Relaxed surfaces of MnF2 (Fm-3m)

Miller indices refer to the conventional cell with roughly a = 5.2 Å. A slab's termination, or an adsorbate's site, needn't be the most stable one. Unless it was free, the lattice is the bulk crystal's, which may come from another functional.

A (111) slab (32 F and 16 Mn atoms), relaxed in r2SCAN+U:
48
Lattice="6.3332 0 0 0 7.3194 0 0 0 24.7339" pbc="T T F"
F 2.101 0.002 7.13
F 5.268 1.828 7.13
F 2.101 3.662 7.13
F 5.268 5.488 7.13
Mn 3.155 1.831 7.895
Mn 6.322 3.659 7.895
Mn 3.155 5.491 7.895
Mn 6.322 7.318 7.895
F 4.21 0 8.637
F 1.044 1.829 8.637
F 4.21 3.66 8.637
F 1.044 5.489 8.637
F 6.319 0 10.126
F 3.153 1.83 10.126
F 6.319 3.66 10.126
F 3.153 5.49 10.126
Mn 4.207 0 10.873
Mn 1.041 1.83 10.873
Mn 4.207 3.66 10.873
Mn 1.041 5.489 10.873
F 2.095 0 11.62
F 5.262 1.83 11.62
F 2.095 3.66 11.62
F 5.262 5.49 11.62
F 4.204 0 13.114
F 1.038 1.83 13.114
F 4.204 3.66 13.114
F 1.038 5.49 13.114
Mn 2.092 0 13.861
Mn 5.259 1.83 13.861
Mn 2.092 3.66 13.861
Mn 5.259 5.489 13.861
F 6.313 0 14.608
F 3.147 1.83 14.608
F 6.313 3.66 14.608
F 3.147 5.49 14.608
F 2.089 0 16.097
F 5.256 1.829 16.097
F 2.089 3.66 16.097
F 5.256 5.489 16.097
Mn 3.144 1.831 16.839
Mn 6.311 3.659 16.839
Mn 3.144 5.491 16.839
Mn 6.311 7.318 16.839
F 4.198 0.002 17.604
F 1.032 1.828 17.604
F 4.198 3.662 17.604
F 1.032 5.488 17.604

A (331) slab (72 F and 36 Mn atoms), relaxed in r2SCAN+U:
108
Lattice="7.3194 0 0 0 15.9323 0 0 0 24.3719" pbc="T T F"
F 0.005 4.861 7.176
F 3.665 4.861 7.176
F 1.825 12.827 7.176
F 5.484 12.827 7.176
Mn 1.834 6.158 7.636
Mn 5.493 6.158 7.636
F 0.003 7.33 7.631
F 3.662 7.33 7.631
Mn 3.656 14.124 7.636
Mn 7.316 14.124 7.636
F 1.827 15.296 7.631
F 5.487 15.296 7.631
F 1.843 2.221 8.244
F 5.503 2.221 8.244
F 3.647 10.187 8.244
F 7.306 10.187 8.244
Mn 0.013 3.342 8.66
Mn 3.673 3.342 8.66
Mn 1.817 11.308 8.66
Mn 5.477 11.308 8.66
F 1.837 4.648 9.075
F 5.497 4.648 9.075
F 3.652 12.614 9.075
F 7.312 12.614 9.075
F 1.829 7.198 9.499
F 5.489 7.198 9.499
F 0.001 15.164 9.499
F 3.66 15.164 9.499
Mn 1.834 0.485 9.627
Mn 5.494 0.485 9.627
Mn 3.655 8.451 9.627
Mn 7.315 8.451 9.627
F 0.009 1.692 10.027
F 3.669 1.692 10.027
F 1.821 9.658 10.027
F 5.48 9.658 10.027
F 0.008 4.151 10.782
F 3.667 4.151 10.782
F 1.822 12.118 10.782
F 5.482 12.118 10.782
Mn 1.835 5.432 11.113
Mn 5.494 5.432 11.113
Mn 3.655 13.398 11.113
Mn 7.315 13.398 11.113
F 0.001 6.673 11.262
F 3.661 6.673 11.262
F 1.829 14.64 11.262
F 5.488 14.64 11.262
F 1.839 1.26 11.785
F 5.498 1.26 11.785
F 3.651 9.227 11.785
F 7.311 9.227 11.785
Mn 0.01 2.509 12.186
Mn 3.67 2.509 12.186
Mn 1.82 10.475 12.186
Mn 5.479 10.475 12.186
F 1.839 3.757 12.587
F 5.498 3.757 12.587
F 3.651 11.723 12.587
F 7.311 11.723 12.587
F 1.829 6.31 13.11
F 5.488 6.31 13.11
F 0.001 14.276 13.11
F 3.661 14.276 13.11
Mn 3.655 7.551 13.259
Mn 7.315 7.551 13.259
Mn 1.835 15.517 13.259
Mn 5.494 15.517 13.259
F 0.008 0.866 13.59
F 3.667 0.866 13.59
F 1.822 8.832 13.59
F 5.482 8.832 13.59
F 0.009 3.325 14.345
F 3.669 3.325 14.345
F 1.821 11.292 14.345
F 5.48 11.292 14.345
Mn 1.834 4.532 14.745
Mn 5.494 4.532 14.745
Mn 3.655 12.498 14.745
Mn 7.315 12.498 14.745
F 0.001 5.786 14.873
F 3.66 5.786 14.873
F 1.829 13.752 14.873
F 5.489 13.752 14.873
F 1.837 0.369 15.297
F 5.497 0.369 15.297
F 3.652 8.335 15.297
F 7.312 8.335 15.297
Mn 0.013 1.676 15.712
Mn 3.673 1.676 15.712
Mn 1.817 9.642 15.712
Mn 5.477 9.642 15.712
F 1.843 2.796 16.128
F 5.503 2.796 16.128
F 3.647 10.762 16.128
F 7.306 10.762 16.128
F 1.827 5.654 16.741
F 5.487 5.654 16.741
Mn 3.656 6.825 16.736
Mn 7.316 6.825 16.736
F 0.003 13.62 16.741
F 3.662 13.62 16.741
Mn 1.834 14.791 16.736
Mn 5.493 14.791 16.736
F 0.005 0.156 17.196
F 3.665 0.156 17.196
F 1.825 8.122 17.196
F 5.484 8.122 17.196
